Relaxed structures: PbHfO3/BaZrO3 on PbHfO3(001)

Each layer is strained to the substrate's lattice, and an alloy is one ordered cell. In a superlattice, the layers' middles were held while the interfaces relaxed.

Bulk BaZrO3, strained in its (001) plane, started from a⁻a⁻c⁺ tilts (BaZrO3), relaxed in r2SCAN:
{"group": "Pnma", "cell": {"a": 5.814, "b": 8.531, "c": 5.814}, "sites": [["Ba", "4c", 0.0001, 0.75, 0.5], ["O", "4c", 0, 0.75, 0.0001], ["O", "8d", 0.2293, 0.5001, 0.7293], ["Zr", "4a", 0, 0, 0]]}
